Relaxed structures: Fm-3m KF(100) on Cmc21 Rb2S3(010)

4 cells of KF(100) on 1 of Rb2S3(010), with [01-1] along [100]; the film is strained by +2.4% and +0.0% in the plane and −0.2% along its normal. The learned potential PET-MAD placed the film on the substrate, for up to three pairs of terminations. DFT then relaxed up to 6 Å on each side of the interface, with the rest of the substrate held and the rest of the film rigid, and the same atoms of each slab alone.

The interface (28 F, 28 K, 16 Rb and 24 S atoms), relaxed in r2SCAN+rVV10:
96
Lattice="7.4633 0 0 0 7.6384 0 0 0 51.2" pbc="T T F"
Rb 7.455 7.507 6.877
Rb 3.727 2.301 7.059
S 2.06 5.098 7.599
S 5.407 5.086 7.607
S 3.736 6.262 8.032
S 7.461 2.425 8.981
S 1.684 1.263 9.428
S 5.772 1.266 9.426
Rb 0.003 5.9 10.086
Rb 3.728 3.905 10.395
Rb 3.732 0.02 11.888
Rb 0 2.132 12.231
S 1.67 5.072 12.827
S 5.793 5.072 12.827
S 0 6.236 13.281
S 3.732 2.417 14.197
S 2.062 1.253 14.65
S 5.402 1.253 14.65
Rb 3.732 5.951 15.246
Rb 0 3.839 15.589
Rb 0 0.02 17.072
Rb 3.732 2.132 17.415
S 2.062 5.072 18.012
S 5.402 5.072 18.012
S 3.732 6.236 18.465
S 0 2.417 19.381
S 1.67 1.253 19.834
S 5.793 1.253 19.834
Rb 0 5.951 20.43
Rb 3.732 3.839 20.774
Rb 3.728 0.09 22.304
Rb 7.461 2.087 22.593
S 1.677 5.082 23.205
S 5.773 5.085 23.205
S 7.457 6.254 23.642
S 3.729 2.436 24.688
S 2.049 1.246 25.063
S 5.401 1.232 25.057
Rb 3.712 6.083 25.639
Rb 7.44 3.715 25.763
K 1.78 0.964 28.333
K 5.491 0.973 28.333
F 7.375 2.948 28.44
F 3.643 6.597 28.403
F 7.366 6.574 28.521
F 3.632 2.915 28.631
K 5.482 4.747 28.647
K 1.797 4.76 28.653
F 1.764 0.941 31.082
F 5.505 0.944 31.082
K 7.367 2.832 31.122
K 3.636 6.706 31.116
K 7.364 6.7 31.131
K 3.633 2.823 31.176
F 1.77 4.772 31.169
F 5.498 4.769 31.166
K 1.768 0.948 33.768
K 5.5 0.948 33.768
F 3.634 2.858 33.768
F 7.365 2.858 33.768
K 1.768 4.768 33.768
K 5.5 4.768 33.768
F 3.634 6.677 33.768
F 7.365 6.677 33.768
F 1.768 0.948 36.401
F 5.5 0.948 36.401
K 3.634 2.858 36.401
K 7.365 2.858 36.401
F 1.768 4.768 36.401
F 5.5 4.768 36.401
K 3.634 6.677 36.401
K 7.365 6.677 36.401
K 1.768 0.948 39.034
K 5.5 0.948 39.034
F 3.634 2.858 39.034
F 7.365 2.858 39.034
K 1.768 4.768 39.034
K 5.5 4.768 39.034
F 3.634 6.677 39.034
F 7.365 6.677 39.034
F 1.769 0.952 41.682
F 5.501 0.952 41.682
K 3.643 2.865 41.669
K 7.375 2.865 41.669
F 1.769 4.771 41.682
F 5.501 4.771 41.682
K 3.643 6.685 41.669
K 7.375 6.685 41.669
K 1.768 0.948 44.305
K 5.5 0.948 44.305
F 3.634 2.856 44.284
F 7.365 2.856 44.284
K 1.768 4.767 44.305
K 5.5 4.767 44.305
F 3.634 6.675 44.284
F 7.365 6.675 44.284

The strained slab of Fm-3m KF(100) alone (28 F and 28 K atoms), relaxed in r2SCAN+rVV10:
56
Lattice="7.4633 0 0 0 7.6384 0 0 0 30.24" pbc="T T F"
K 1.764 0.953 7.216
K 5.495 0.953 7.216
F 3.629 2.862 7.234
F 7.361 2.862 7.234
K 1.764 4.772 7.216
K 5.495 4.772 7.216
F 3.629 6.681 7.234
F 7.361 6.681 7.234
F 1.763 0.953 9.845
F 5.495 0.953 9.845
F 1.763 4.773 9.845
F 5.495 4.773 9.845
K 3.629 2.863 9.854
K 7.361 2.863 9.854
K 3.629 6.682 9.854
K 7.361 6.682 9.854
K 1.764 0.953 12.487
K 5.495 0.953 12.487
F 3.629 2.862 12.487
F 7.361 2.862 12.487
K 1.764 4.772 12.487
K 5.495 4.772 12.487
F 3.629 6.682 12.487
F 7.361 6.682 12.487
F 1.764 0.953 15.12
F 5.495 0.953 15.12
K 3.629 2.862 15.12
K 7.361 2.862 15.12
F 1.764 4.772 15.12
F 5.495 4.772 15.12
K 3.629 6.682 15.12
K 7.361 6.682 15.12
K 1.764 0.953 17.753
K 5.495 0.953 17.753
F 3.629 2.862 17.753
F 7.361 2.862 17.753
K 1.764 4.772 17.753
K 5.495 4.772 17.753
F 3.629 6.682 17.753
F 7.361 6.682 17.753
F 1.765 0.956 20.401
F 5.496 0.956 20.401
K 3.639 2.87 20.389
K 7.371 2.87 20.389
F 1.765 4.775 20.401
F 5.496 4.775 20.401
K 3.639 6.689 20.389
K 7.371 6.689 20.389
K 1.764 0.952 23.024
K 5.495 0.952 23.024
F 3.629 2.861 23.003
F 7.361 2.861 23.003
K 1.764 4.772 23.024
K 5.495 4.772 23.024
F 3.629 6.68 23.003
F 7.361 6.68 23.003

The interface (28 F, 28 K, 16 Rb and 24 S atoms), relaxed in r2SCAN+rVV10:
96
Lattice="7.4633 0 0 0 7.6384 0 0 0 51.2" pbc="T T F"
S 0.025 2.204 6.612
S 5.763 1.18 7.148
S 1.715 1.127 7.173
Rb 7.451 5.984 7.455
Rb 3.713 3.546 8.099
Rb 3.741 7.635 9.559
Rb 0.004 2.088 9.817
S 5.776 5.039 10.291
S 1.682 5.051 10.292
S 7.455 6.196 10.747
S 3.732 2.417 11.763
S 2.062 1.253 12.216
S 5.402 1.253 12.216
Rb 3.732 5.951 12.813
Rb 0 3.839 13.156
Rb 0 0.02 14.639
Rb 3.732 2.132 14.982
S 2.062 5.072 15.578
S 5.402 5.072 15.578
S 3.732 6.236 16.031
S 0 2.417 16.947
S 1.67 1.253 17.401
S 5.793 1.253 17.401
Rb 0 5.951 17.997
Rb 3.732 3.839 18.34
Rb 3.732 0.02 19.823
Rb 0 2.132 20.166
S 1.67 5.072 20.762
S 5.793 5.072 20.762
S 0 6.256 21.195
S 3.727 2.376 22.327
S 2.029 1.236 22.785
S 5.427 1.239 22.788
Rb 3.731 5.918 23.091
Rb 0 3.916 23.442
Rb 7.442 0.117 25.485
Rb 3.717 2.114 25.662
S 2.007 5.1 25.862
S 5.44 5.082 25.864
S 3.729 6.227 26.137
F 7.436 1.142 28.157
F 3.704 1.368 28.502
K 1.792 3.268 28.712
K 5.619 3.265 28.717
K 1.893 6.859 28.733
K 5.522 6.858 28.738
F 7.439 5.109 29.003
F 3.706 4.965 29.06
K 3.701 1.282 31.308
K 7.433 1.237 31.364
F 1.802 3.118 31.399
F 5.601 3.118 31.401
F 1.843 7.029 31.397
F 5.559 7.029 31.399
K 3.699 5.057 31.496
K 7.432 5.083 31.473
F 3.701 1.255 34.046
F 7.432 1.255 34.046
K 1.835 3.164 34.046
K 5.566 3.164 34.046
F 3.701 5.074 34.046
F 7.432 5.074 34.046
K 1.835 6.984 34.046
K 5.566 6.984 34.046
K 3.701 1.255 36.679
K 7.432 1.255 36.679
F 1.835 3.164 36.679
F 5.566 3.164 36.679
K 3.701 5.074 36.679
K 7.432 5.074 36.679
F 1.835 6.984 36.679
F 5.566 6.984 36.679
F 3.701 1.255 39.312
F 7.432 1.255 39.312
K 1.835 3.164 39.312
K 5.566 3.164 39.312
F 3.701 5.074 39.312
F 7.432 5.074 39.312
K 1.835 6.984 39.312
K 5.566 6.984 39.312
K 3.71 1.262 41.947
K 7.442 1.262 41.947
K 3.71 5.081 41.947
K 7.442 5.081 41.947
F 1.836 3.168 41.96
F 5.567 3.168 41.96
F 1.836 6.987 41.96
F 5.567 6.987 41.96
F 3.7 1.253 44.562
F 7.432 1.253 44.562
K 1.835 3.164 44.583
K 5.567 3.164 44.583
F 3.7 5.072 44.562
F 7.432 5.072 44.562
K 1.835 6.983 44.583
K 5.567 6.983 44.583
